Relaxed structures: Fm-3m Cu(111) on P-3m1 HfTe2(0001)

7 cells of Cu(111) on 3 of HfTe2(0001), with [2-31] along [1-100]; the film is strained by +2.8% and +2.8% in the plane and −1.9% along its normal. The learned potential PET-MAD placed the film on the substrate, for up to three pairs of terminations. DFT then relaxed up to 6 Å on each side of the interface, with the rest of the substrate held and the rest of the film rigid, and the same atoms of each slab alone.

The interface (Cu42Hf6Te12), relaxed in r2SCAN+rVV10:
60
Lattice="0 6.8659 0 -5.9461 -3.433 0 0 0 35.84" pbc="T T F"
Te -1.985 1.142 6.546
Te -3.967 4.574 6.546
Te -0.003 4.574 6.546
Hf -3.968 -0.009 8.301
Hf -1.986 3.424 8.301
Hf -0.004 6.857 8.301
Te -1.986 -1.145 10.048
Te -3.968 2.288 10.048
Te -0.004 2.288 10.048
Te -5.932 1.132 13.329
Te -1.973 1.139 13.332
Te -3.953 4.561 13.333
Hf -3.949 -0.021 15.041
Hf -5.941 3.416 15.04
Hf -1.964 3.424 15.048
Te -3.953 2.274 16.782
Te -5.929 -1.167 16.868
Te -1.969 5.705 16.874
Cu -5.569 -2.829 19.307
Cu -4.746 -0.388 19.296
Cu -2.183 0.084 19.318
Cu -3.88 2.072 19.317
Cu -1.32 2.543 19.3
Cu -3.012 4.526 19.325
Cu -0.49 5.018 19.343
Cu -4.432 -1.856 21.3
Cu -3.601 0.588 21.289
Cu -1.049 1.072 21.299
Cu -5.291 2.565 21.306
Cu -2.727 3.042 21.296
Cu -0.197 3.539 21.309
Cu -1.893 5.495 21.344
Cu -5.849 -1.373 23.306
Cu -3.305 -0.875 23.321
Cu -0.748 -0.388 23.324
Cu -4.998 1.085 23.315
Cu -2.453 1.57 23.312
Cu -4.143 3.534 23.313
Cu -1.6 4.018 23.325
Cu -5.563 -2.837 25.332
Cu -4.714 -0.385 25.332
Cu -2.166 0.105 25.332
Cu -3.865 2.067 25.332
Cu -1.316 2.557 25.332
Cu -3.015 4.519 25.332
Cu -0.467 5.009 25.332
Cu -4.423 -1.856 27.33
Cu -3.574 0.596 27.33
Cu -1.025 1.087 27.33
Cu -5.273 2.558 27.33
Cu -2.724 3.048 27.33
Cu -0.176 3.539 27.33
Cu -1.875 5.501 27.33
Cu -5.84 -1.366 29.315
Cu -3.291 -0.875 29.315
Cu -0.743 -0.385 29.315
Cu -4.99 1.087 29.315
Cu -2.442 1.577 29.315
Cu -4.141 3.539 29.315
Cu -1.593 4.029 29.315

The strained slab of Fm-3m Cu(111) alone (Cu42), relaxed in r2SCAN+rVV10:
42
Lattice="0 6.8659 0 -5.9461 -3.433 0 0 0 23.04" pbc="T T F"
Cu -5.573 -2.846 6.54
Cu -4.724 -0.394 6.54
Cu -2.175 0.096 6.54
Cu -3.874 2.058 6.54
Cu -1.326 2.548 6.54
Cu -3.025 4.51 6.54
Cu -0.476 5 6.54
Cu -4.441 -1.864 8.524
Cu -3.592 0.588 8.524
Cu -1.043 1.078 8.524
Cu -5.291 2.549 8.524
Cu -2.742 3.04 8.524
Cu -0.194 3.53 8.524
Cu -1.893 5.492 8.524
Cu -5.858 -1.372 10.52
Cu -3.309 -0.881 10.52
Cu -0.761 -0.391 10.52
Cu -5.008 1.08 10.52
Cu -2.46 1.571 10.52
Cu -4.159 3.532 10.52
Cu -1.611 4.023 10.52
Cu -5.576 -2.842 12.517
Cu -4.726 -0.39 12.517
Cu -2.178 0.1 12.517
Cu -3.877 2.062 12.517
Cu -1.328 2.552 12.517
Cu -3.027 4.514 12.517
Cu -0.479 5.005 12.517
Cu -4.435 -1.861 14.515
Cu -3.586 0.591 14.515
Cu -1.038 1.082 14.515
Cu -5.285 2.553 14.515
Cu -2.736 3.043 14.515
Cu -0.188 3.534 14.515
Cu -1.887 5.496 14.515
Cu -5.852 -1.37 16.5
Cu -3.304 -0.88 16.5
Cu -0.755 -0.39 16.5
Cu -5.003 1.082 16.5
Cu -2.454 1.572 16.5
Cu -4.153 3.534 16.5
Cu -1.605 4.024 16.5
